Relaxed structures: Pnma TiSi(001) on Fm-3m Co2MnSn(111)

2 cells of TiSi(001) on 3 of Co2MnSn(111), with [1-10] along [1-21]; the film is strained by +0.2% and −3.1% in the plane and +0.6% along its normal. The learned potential PET-MAD placed the film on the substrate, for up to three pairs of terminations. DFT then relaxed up to 6 Å on each side of the interface, with the rest of the substrate held and the rest of the film rigid, and the same atoms of each slab alone.

The interface (24 Co, 12 Mn, 20 Si, 12 Sn and 20 Ti atoms), relaxed in r2SCAN+rVV10:
88
Lattice="0 7.2694 0 -6.2955 -3.6347 0 0 0 38.4" pbc="T T F"
Sn -4.197 -2.423 6.667
Sn -2.099 1.212 6.667
Sn 0 4.846 6.667
Co -2.099 -1.212 7.523
Co -4.197 2.423 7.523
Co 0 2.423 7.523
Mn -4.197 0 8.38
Mn 0 0 8.38
Mn -2.099 3.635 8.38
Co -4.197 -2.423 9.237
Co -2.099 1.212 9.237
Co 0 4.846 9.237
Sn -2.099 -1.212 10.093
Sn -4.197 2.423 10.093
Sn 0 2.423 10.093
Co -4.197 0 10.95
Co 0 0 10.95
Co -2.099 3.635 10.95
Mn -4.197 -2.423 11.807
Mn -2.099 1.212 11.807
Mn 0 4.846 11.807
Co -2.099 -1.212 12.663
Co -4.197 2.423 12.663
Co 0 2.423 12.663
Sn -4.197 0 13.52
Sn 0 0 13.52
Sn -2.099 3.635 13.52
Co -4.199 -2.417 14.371
Co -2.091 1.21 14.41
Co -0.004 4.843 14.398
Mn -4.193 2.424 15.165
Mn -2.096 6.056 15.245
Mn -0.004 2.432 15.259
Co -4.177 0.06 16.109
Co -6.279 3.602 16.066
Co -2.131 3.619 16.126
Sn -4.215 -2.352 16.909
Sn -2.026 1.218 17.011
Sn -0.05 4.773 16.984
Co -4.191 2.457 17.61
Co -2.132 6.035 17.988
Co -6.255 -1.232 18.199
Mn -0.043 7.157 18.479
Mn -4.125 0.113 18.615
Mn -2.07 3.616 18.803
Co -4.225 4.753 19.455
Co -6.277 1.254 19.688
Si -4.277 2.452 19.747
Co -2.127 1.158 19.847
Ti -2.542 -1.192 20.546
Si -5.352 -0.771 20.469
Ti -6.238 -3.154 20.854
Si -3.666 3.806 21.588
Ti -4.203 1.181 21.84
Ti -1.227 2.975 21.783
Si -0.421 5.42 21.816
Ti -4.829 -1.532 23.033
Ti -1.635 0.239 23.076
Si -2.349 5.076 23.134
Si -5.451 3.253 23.187
Si -0.757 2.329 24.236
Si -3.894 0.512 24.255
Ti -3.205 2.97 24.284
Ti -0.077 4.77 24.326
Ti -5.872 -3.331 25.6
Ti -2.72 -1.521 25.59
Si -5.185 -0.89 25.677
Si -2.037 0.927 25.677
Ti -4.301 1.218 26.821
Ti -1.153 3.035 26.821
Si -3.611 3.654 26.752
Si -0.463 5.472 26.752
Ti -4.78 -1.591 28.114
Ti -1.633 0.226 28.114
Si -5.471 3.24 28.16
Si -2.323 5.057 28.16
Si -3.889 0.5 29.256
Si -0.741 2.317 29.256
Ti -3.204 2.946 29.293
Ti -0.056 4.763 29.293
Ti -5.863 -3.349 30.578
Ti -2.715 -1.532 30.578
Si -5.175 -0.906 30.808
Si -2.027 0.911 30.808
Ti -4.39 1.369 31.666
Ti -1.242 3.187 31.666
Si -3.651 3.723 31.764
Si -0.503 5.541 31.764

The strained slab of Pnma TiSi(001) alone (20 Si and 20 Ti atoms), relaxed in r2SCAN+rVV10:
40
Lattice="0 7.2694 0 -6.2955 -3.6347 0 0 0 25.6" pbc="T T F"
Si -5.23 -0.822 7.193
Si -2.082 0.995 7.193
Ti -5.97 -3.173 7.296
Ti -2.822 -1.356 7.296
Si -3.616 3.655 8.164
Si -0.468 5.472 8.163
Ti -4.279 1.168 8.431
Ti -1.132 2.985 8.431
Ti -4.778 -1.594 9.696
Ti -1.631 0.224 9.696
Si -5.462 3.223 9.717
Si -2.314 5.04 9.717
Si -3.892 0.506 10.843
Si -0.745 2.323 10.843
Ti -3.208 2.956 10.864
Ti -0.06 4.774 10.864
Ti -5.866 -3.349 12.174
Ti -2.718 -1.531 12.174
Si -5.181 -0.898 12.263
Si -2.034 0.919 12.263
Si -3.608 3.646 13.337
Si -0.46 5.463 13.337
Ti -4.297 1.21 13.406
Ti -1.149 3.027 13.406
Ti -4.777 -1.599 14.699
Ti -1.629 0.218 14.699
Si -5.468 3.232 14.745
Si -2.32 5.049 14.745
Si -3.885 0.492 15.841
Si -0.738 2.309 15.841
Ti -3.201 2.937 15.878
Ti -0.053 4.755 15.878
Ti -5.86 -3.358 17.164
Ti -2.712 -1.54 17.164
Si -5.171 -0.914 17.393
Si -2.023 0.903 17.393
Ti -4.386 1.361 18.251
Ti -1.239 3.179 18.251
Si -3.648 3.715 18.35
Si -0.5 5.532 18.35
